Relaxed structures: bilayer NiC4N2H8O4

The layers stand free in vacuum.

One layer alone (4 C, 8 H, 2 N, 1 Ni and 4 O atoms), relaxed in r2SCAN+rVV10:
19
Lattice="5.3553 -0.0078 0 -3.0214 7.1808 0 0 0 21.6" pbc="T T F"
O 2.725 3.523 11.528
O -0.391 3.65 11.528
H 4.703 1.057 11.986
H 1.729 1.259 12.048
H 0.605 5.914 12.048
H -2.369 6.116 11.986
C -1.511 3.59 12.093
C -0.09 0.755 12.869
N 1.178 1.492 12.87
Ni 1.167 3.586 12.871
N 1.156 5.681 12.87
C 2.424 6.418 12.869
C -1.511 3.59 13.648
H 1.729 1.258 13.691
H 0.605 5.915 13.691
H 4.703 1.056 13.754
H -2.369 6.117 13.754
O 2.725 3.522 14.213
O -0.391 3.651 14.213
